Relaxed structures from a DFT study of these cases:
- N,N-dimethylaniline adsorbed on bare Mo(110)
- the reaction PhNMe2 → C8H10N* + H* (by C-H scission; PhNMe2 = N,N-dimethylaniline) on bare Mo(110)

They can include metastable forms and reference structures, such as a clean host or a free molecule. Learned potentials proposed many of the starting structures, and made any amorphous part.

A slab (C8H11Mo64N), relaxed in r2SCAN+rVV10 with the first 32 atoms held:
84
Lattice="10.8912 0 0 -3.6304 10.2683 0 0 0 27.5" pbc="T T F"
Mo 0.908 1.284 6
Mo 3.63 1.284 6
Mo 6.353 1.284 6
Mo 9.076 1.284 6
Mo 0 3.851 6
Mo 2.723 3.851 6
Mo 5.446 3.851 6
Mo 8.168 3.851 6
Mo -0.908 6.418 6
Mo 1.815 6.418 6
Mo 4.538 6.418 6
Mo 7.261 6.418 6
Mo -1.815 8.985 6
Mo 0.908 8.985 6
Mo 3.63 8.985 6
Mo 6.353 8.985 6
Mo 0 0 8.223
Mo 2.723 0 8.223
Mo 5.446 0 8.223
Mo 8.168 0 8.223
Mo -0.908 2.567 8.223
Mo 1.815 2.567 8.223
Mo 4.538 2.567 8.223
Mo 7.261 2.567 8.223
Mo -1.815 5.134 8.223
Mo 0.908 5.134 8.223
Mo 3.63 5.134 8.223
Mo 6.353 5.134 8.223
Mo -2.723 7.701 8.223
Mo 0 7.701 8.223
Mo 2.723 7.701 8.223
Mo 5.446 7.701 8.223
Mo 0.907 1.267 10.443
Mo 3.617 1.28 10.434
Mo 9.072 1.286 10.443
Mo 5.437 3.873 10.447
Mo 8.166 3.851 10.445
Mo -0.909 6.423 10.447
Mo -1.825 8.977 10.441
Mo 3.63 8.981 10.443
Mo 6.343 1.287 10.454
Mo 0.013 3.844 10.457
Mo 2.739 3.85 10.456
Mo 1.83 6.411 10.455
Mo 4.535 6.425 10.456
Mo 7.262 6.42 10.465
Mo 0.895 8.991 10.459
Mo 6.348 8.989 10.468
Mo 8.153 0.012 12.594
Mo 10.87 0.005 12.577
Mo 4.548 2.555 12.634
Mo 7.283 2.572 12.576
Mo 9.952 2.583 12.577
Mo 6.364 5.141 12.562
Mo 9.071 5.142 12.599
Mo 0.874 5.168 12.565
Mo -2.714 7.702 12.584
Mo -0.001 7.7 12.578
Mo 2.724 7.712 12.58
Mo 5.437 7.71 12.59
Mo 1.878 10.241 12.602
Mo 2.713 0.033 12.682
Mo 1.758 2.576 12.699
Mo 3.597 5.118 12.7
C 4.357 0.925 14.566
H 5.238 0.313 14.84
C 4.543 2.355 14.825
C 3.383 3.195 14.804
C 3.072 0.302 14.852
C 1.935 1.158 14.862
C 2.054 2.604 14.884
N 3.538 4.633 15
H 0.992 0.755 15.221
H 5.659 4.659 15.155
H 1.473 5.118 15.189
H 5.464 2.675 15.288
H -0.601 9.604 15.338
H 1.259 3.142 15.379
C 4.783 5.015 15.701
C 2.416 5.274 15.716
H 4.827 6.102 15.727
H 2.604 6.346 15.735
H 4.792 4.61 16.72
H 2.339 4.884 16.738

A slab (C8H11Mo64N), relaxed in r2SCAN+rVV10 with the first 32 atoms held:
84
Lattice="10.8912 0 0 -3.6304 10.2683 0 0 0 27.5" pbc="T T F"
Mo 0.908 1.284 6
Mo 3.63 1.284 6
Mo 6.353 1.284 6
Mo 9.076 1.284 6
Mo 0 3.851 6
Mo 2.723 3.851 6
Mo 5.446 3.851 6
Mo 8.168 3.851 6
Mo -0.908 6.418 6
Mo 1.815 6.418 6
Mo 4.538 6.418 6
Mo 7.261 6.418 6
Mo -1.815 8.985 6
Mo 0.908 8.985 6
Mo 3.63 8.985 6
Mo 6.353 8.985 6
Mo 0 0 8.223
Mo 2.723 0 8.223
Mo 5.446 0 8.223
Mo 8.168 0 8.223
Mo -0.908 2.567 8.223
Mo 1.815 2.567 8.223
Mo 4.538 2.567 8.223
Mo 7.261 2.567 8.223
Mo -1.815 5.134 8.223
Mo 0.908 5.134 8.223
Mo 3.63 5.134 8.223
Mo 6.353 5.134 8.223
Mo -2.723 7.701 8.223
Mo 0 7.701 8.223
Mo 2.723 7.701 8.223
Mo 5.446 7.701 8.223
Mo 0.91 1.283 10.448
Mo 3.63 1.271 10.438
Mo 6.334 1.28 10.442
Mo 0 3.85 10.443
Mo 8.165 3.87 10.441
Mo 7.273 6.423 10.438
Mo 3.631 8.984 10.444
Mo 6.354 8.983 10.449
Mo 9.065 1.291 10.46
Mo 2.737 3.842 10.457
Mo 5.44 3.854 10.458
Mo -0.904 6.414 10.461
Mo 1.826 6.41 10.456
Mo 4.551 6.407 10.457
Mo -1.812 8.983 10.466
Mo 0.913 8.982 10.461
Mo -0.87 2.544 12.573
Mo 1.805 2.548 12.56
Mo -1.803 5.118 12.59
Mo 0.89 5.134 12.572
Mo -2.718 7.707 12.581
Mo 0.003 7.699 12.604
Mo 2.717 7.718 12.573
Mo 5.46 7.719 12.561
Mo 4.574 10.242 12.573
Mo -3.622 10.263 12.605
Mo -0.913 10.26 12.581
Mo 1.836 10.261 12.591
Mo 7.295 2.543 12.698
Mo 4.541 2.561 12.669
Mo 6.36 5.132 12.668
Mo 3.584 5.167 12.679
C 5.843 2.054 14.747
C 7.27 4.075 14.749
C 4.802 4.304 14.831
C 7.171 2.631 14.858
C 4.659 2.87 14.881
C 6.106 4.92 14.878
N 3.634 5.129 15
H 5.743 1.018 15.074
H 8.213 4.516 15.076
H 2.201 3.566 15.163
H 4.628 7.002 15.164
H 7.952 2.079 15.367
H 3.801 2.423 15.359
H 6.24 5.878 15.356
H 1.644 5.172 15.608
H 2.928 6.991 15.61
C 2.488 4.484 15.67
C 3.858 6.424 15.671
H 2.727 4.279 16.721
H 4.131 6.267 16.722

A slab (C8H11Mo64N), relaxed in r2SCAN+rVV10 with the first 32 atoms held:
84
Lattice="10.8912 0 0 -3.6304 10.2683 0 0 0 27.5" pbc="T T F"
Mo 0.908 1.284 6
Mo 3.63 1.284 6
Mo 6.353 1.284 6
Mo 9.076 1.284 6
Mo 0 3.851 6
Mo 2.723 3.851 6
Mo 5.446 3.851 6
Mo 8.168 3.851 6
Mo -0.908 6.418 6
Mo 1.815 6.418 6
Mo 4.538 6.418 6
Mo 7.261 6.418 6
Mo -1.815 8.985 6
Mo 0.908 8.985 6
Mo 3.63 8.985 6
Mo 6.353 8.985 6
Mo 0 0 8.223
Mo 2.723 0 8.223
Mo 5.446 0 8.223
Mo 8.168 0 8.223
Mo -0.908 2.567 8.223
Mo 1.815 2.567 8.223
Mo 4.538 2.567 8.223
Mo 7.261 2.567 8.223
Mo -1.815 5.134 8.223
Mo 0.908 5.134 8.223
Mo 3.63 5.134 8.223
Mo 6.353 5.134 8.223
Mo -2.723 7.701 8.223
Mo 0 7.701 8.223
Mo 2.723 7.701 8.223
Mo 5.446 7.701 8.223
Mo 6.355 1.279 10.447
Mo 0.008 3.828 10.447
Mo 8.171 3.85 10.445
Mo 1.829 6.421 10.434
Mo 4.539 6.434 10.443
Mo 7.265 6.415 10.443
Mo -1.814 8.988 10.442
Mo 3.64 8.993 10.441
Mo 0.911 1.276 10.456
Mo 3.616 1.29 10.455
Mo 9.075 1.281 10.465
Mo 2.707 3.851 10.456
Mo 5.433 3.857 10.457
Mo -0.897 6.414 10.454
Mo 0.92 8.978 10.459
Mo 6.359 8.98 10.468
Mo 5.447 0.002 12.578
Mo 4.573 2.533 12.565
Mo 7.267 2.559 12.599
Mo 9.973 2.56 12.562
Mo 0.898 5.146 12.634
Mo 6.385 5.118 12.577
Mo 9.056 5.13 12.577
Mo -2.708 7.689 12.593
Mo -0.062 7.73 12.603
Mo 5.468 7.695 12.577
Mo -3.621 10.258 12.59
Mo -0.909 10.257 12.58
Mo 4.529 10.267 12.584
Mo 1.849 2.584 12.7
Mo 3.688 5.124 12.698
Mo 2.731 7.668 12.682
C 1.089 6.776 14.565
C 2.064 4.506 14.802
C 0.904 5.347 14.824
H 0.208 7.388 14.84
C 3.393 5.098 14.883
C 3.512 6.544 14.861
C 2.374 7.399 14.852
N 1.909 3.068 14.998
H 3.975 2.584 15.188
H -0.211 3.044 15.158
H 4.455 6.946 15.221
H -0.017 5.026 15.288
H 2.417 8.366 15.337
H 4.188 4.56 15.378
H 2.845 1.356 15.734
H 0.621 1.599 15.726
C 3.032 2.428 15.714
C 0.665 2.685 15.701
H 3.109 2.819 16.737
H 0.659 3.089 16.72

A slab (C8H11Mo64N), relaxed in r2SCAN+rVV10 with the first 32 atoms held:
84
Lattice="10.8912 0 0 -3.6304 10.2683 0 0 0 27.5" pbc="T T F"
Mo 0.908 1.284 6
Mo 3.63 1.284 6
Mo 6.353 1.284 6
Mo 9.076 1.284 6
Mo 0 3.851 6
Mo 2.723 3.851 6
Mo 5.446 3.851 6
Mo 8.168 3.851 6
Mo -0.908 6.418 6
Mo 1.815 6.418 6
Mo 4.538 6.418 6
Mo 7.261 6.418 6
Mo -1.815 8.985 6
Mo 0.908 8.985 6
Mo 3.63 8.985 6
Mo 6.353 8.985 6
Mo 0 0 8.223
Mo 2.723 0 8.223
Mo 5.446 0 8.223
Mo 8.168 0 8.223
Mo -0.908 2.567 8.223
Mo 1.815 2.567 8.223
Mo 4.538 2.567 8.223
Mo 7.261 2.567 8.223
Mo -1.815 5.134 8.223
Mo 0.908 5.134 8.223
Mo 3.63 5.134 8.223
Mo 6.353 5.134 8.223
Mo -2.723 7.701 8.223
Mo 0 7.701 8.223
Mo 2.723 7.701 8.223
Mo 5.446 7.701 8.223
Mo 0.919 1.275 10.446
Mo 6.358 1.291 10.443
Mo 2.721 3.85 10.43
Mo -0.909 6.416 10.448
Mo 4.528 6.425 10.447
Mo 0.909 8.985 10.443
Mo 6.354 8.983 10.431
Mo 3.641 1.277 10.453
Mo 9.081 1.281 10.462
Mo 0.006 3.848 10.459
Mo 8.165 3.848 10.459
Mo 5.44 3.854 10.461
Mo 1.802 6.419 10.461
Mo 7.256 6.422 10.458
Mo -1.809 8.974 10.461
Mo 3.623 8.992 10.452
Mo 8.215 0.006 12.558
Mo 1.819 2.568 12.578
Mo 4.53 2.614 12.558
Mo 7.27 2.582 12.583
Mo 9.977 2.564 12.59
Mo 0.917 5.09 12.571
Mo 3.628 5.126 12.581
Mo 6.352 5.127 12.593
Mo 9.072 5.128 12.571
Mo 2.728 7.68 12.649
Mo 5.444 7.703 12.578
Mo 8.122 7.692 12.573
Mo -0.93 10.266 12.648
Mo 7.256 10.259 12.581
Mo 5.463 0.023 12.684
Mo 0.005 7.71 12.7
C 3.986 0.054 14.749
C 1.512 7.705 14.738
C 2.355 8.907 14.747
C -0.497 9.127 14.742
C 1.766 10.196 14.919
H -0.106 5.046 15.014
H 8.415 6.828 15.008
C 0.1 7.84 15.038
H 3.533 0.979 15.093
H 1.991 6.802 15.098
H 3.377 8.789 15.094
H -1.509 9.277 15.1
H 5.965 0.729 15.369
N -0.541 6.936 15.872
C -0.008 5.598 15.979
C -1.977 7.02 15.989
H 1.04 5.605 16.27
H -2.295 7.994 16.357
H -0.57 5.049 16.731
H 8.566 6.256 16.68

A slab (C8H11Mo64N), relaxed in r2SCAN+rVV10 with the first 32 atoms held:
84
Lattice="10.8912 0 0 -3.6304 10.2683 0 0 0 27.5" pbc="T T F"
Mo 0.908 1.284 6
Mo 3.63 1.284 6
Mo 6.353 1.284 6
Mo 9.076 1.284 6
Mo 0 3.851 6
Mo 2.723 3.851 6
Mo 5.446 3.851 6
Mo 8.168 3.851 6
Mo -0.908 6.418 6
Mo 1.815 6.418 6
Mo 4.538 6.418 6
Mo 7.261 6.418 6
Mo -1.815 8.985 6
Mo 0.908 8.985 6
Mo 3.63 8.985 6
Mo 6.353 8.985 6
Mo 0 0 8.223
Mo 2.723 0 8.223
Mo 5.446 0 8.223
Mo 8.168 0 8.223
Mo -0.908 2.567 8.223
Mo 1.815 2.567 8.223
Mo 4.538 2.567 8.223
Mo 7.261 2.567 8.223
Mo -1.815 5.134 8.223
Mo 0.908 5.134 8.223
Mo 3.63 5.134 8.223
Mo 6.353 5.134 8.223
Mo -2.723 7.701 8.223
Mo 0 7.701 8.223
Mo 2.723 7.701 8.223
Mo 5.446 7.701 8.223
Mo 3.607 1.273 10.442
Mo 6.335 1.271 10.421
Mo -0.884 6.419 10.445
Mo 7.278 6.431 10.43
Mo 3.635 8.982 10.439
Mo 6.346 8.997 10.44
Mo 0.9 1.295 10.46
Mo 9.057 1.302 10.467
Mo -0.001 3.849 10.454
Mo 5.439 3.844 10.473
Mo 2.721 3.852 10.458
Mo 8.16 3.875 10.459
Mo 1.838 6.4 10.465
Mo 4.558 6.4 10.461
Mo -1.815 8.988 10.464
Mo 0.906 8.975 10.459
Mo -2.713 7.755 12.542
Mo 1.816 10.218 12.548
Mo 2.717 0.004 12.586
Mo 10.869 0.016 12.598
Mo 4.508 2.531 12.557
Mo 9.974 2.545 12.625
Mo 1.794 2.566 12.589
Mo -1.788 5.148 12.593
Mo 0.906 5.122 12.588
Mo 0.005 7.69 12.591
Mo 2.738 7.691 12.585
Mo 5.461 7.738 12.567
Mo 4.522 10.246 12.587
Mo 7.23 2.499 12.707
Mo 3.613 5.149 12.734
Mo 6.39 5.231 12.697
C 5.743 3.016 14.594
C 7.87 4.857 14.602
C 8.177 3.416 14.722
C 5.443 4.454 14.788
H 4.962 2.306 14.889
C 7.08 2.528 14.907
C 6.537 5.334 14.944
H 8.666 5.545 14.921
N 4.077 4.895 15.031
H 9.148 3.132 15.131
H 3.146 2.988 15.24
H 4.521 6.965 15.222
H 7.204 1.565 15.383
H 6.434 6.317 15.375
C 3.244 3.927 15.782
C 3.993 6.18 15.76
H 2.943 6.466 15.804
H 2.246 4.354 15.87
H 3.669 3.752 16.777
H 4.398 6.07 16.774

A slab (C8H11Mo64N), relaxed in r2SCAN+rVV10 with the first 32 atoms held:
84
Lattice="10.8912 0 0 -3.6304 10.2683 0 0 0 27.5" pbc="T T F"
Mo 0.908 1.284 6
Mo 3.63 1.284 6
Mo 6.353 1.284 6
Mo 9.076 1.284 6
Mo 0 3.851 6
Mo 2.723 3.851 6
Mo 5.446 3.851 6
Mo 8.168 3.851 6
Mo -0.908 6.418 6
Mo 1.815 6.418 6
Mo 4.538 6.418 6
Mo 7.261 6.418 6
Mo -1.815 8.985 6
Mo 0.908 8.985 6
Mo 3.63 8.985 6
Mo 6.353 8.985 6
Mo 0 0 8.223
Mo 2.723 0 8.223
Mo 5.446 0 8.223
Mo 8.168 0 8.223
Mo -0.908 2.567 8.223
Mo 1.815 2.567 8.223
Mo 4.538 2.567 8.223
Mo 7.261 2.567 8.223
Mo -1.815 5.134 8.223
Mo 0.908 5.134 8.223
Mo 3.63 5.134 8.223
Mo 6.353 5.134 8.223
Mo -2.723 7.701 8.223
Mo 0 7.701 8.223
Mo 2.723 7.701 8.223
Mo 5.446 7.701 8.223
Mo 9.082 1.297 10.443
Mo 1.821 6.393 10.441
Mo 7.271 6.415 10.43
Mo -1.817 8.984 10.445
Mo 3.628 9.012 10.437
Mo 0.907 1.284 10.456
Mo 3.642 1.273 10.459
Mo 6.362 1.292 10.45
Mo -0.007 3.848 10.466
Mo 2.727 3.847 10.451
Mo 5.424 3.863 10.456
Mo 8.163 3.85 10.463
Mo -0.909 6.426 10.456
Mo 4.53 6.42 10.456
Mo 0.912 8.981 10.46
Mo 6.349 8.998 10.457
Mo 0.889 5.102 12.55
Mo 0.004 0.004 12.58
Mo 2.695 0.002 12.585
Mo 9.972 2.549 12.589
Mo 1.815 2.554 12.592
Mo 4.512 2.594 12.585
Mo 7.251 2.585 12.575
Mo 6.338 5.14 12.585
Mo 9.057 5.144 12.591
Mo -2.717 7.692 12.597
Mo -0.019 7.725 12.589
Mo 2.71 7.698 12.571
Mo 5.531 7.653 12.559
Mo 5.411 0.049 12.735
Mo 3.634 5.146 12.726
Mo 4.49 10.258 12.695
C 4.289 8.239 14.507
H 5.239 7.704 14.709
C 3.073 7.476 14.767
C 1.857 8.219 14.8
C 4.367 9.66 14.845
C 6.768 0.105 14.946
H 1.063 5.685 14.866
C 1.883 9.682 14.901
N 3.167 6.02 14.966
H 0.932 7.745 15.121
H 6.779 1.111 15.349
H 5.25 10.03 15.354
H 1.023 10.156 15.362
C 1.92 5.461 15.519
H 5.228 5.919 15.498
H 2.028 4.382 15.592
C 4.257 5.645 15.903
H 4.239 4.561 16.011
H 1.703 5.889 16.506
H 4.103 6.125 16.877
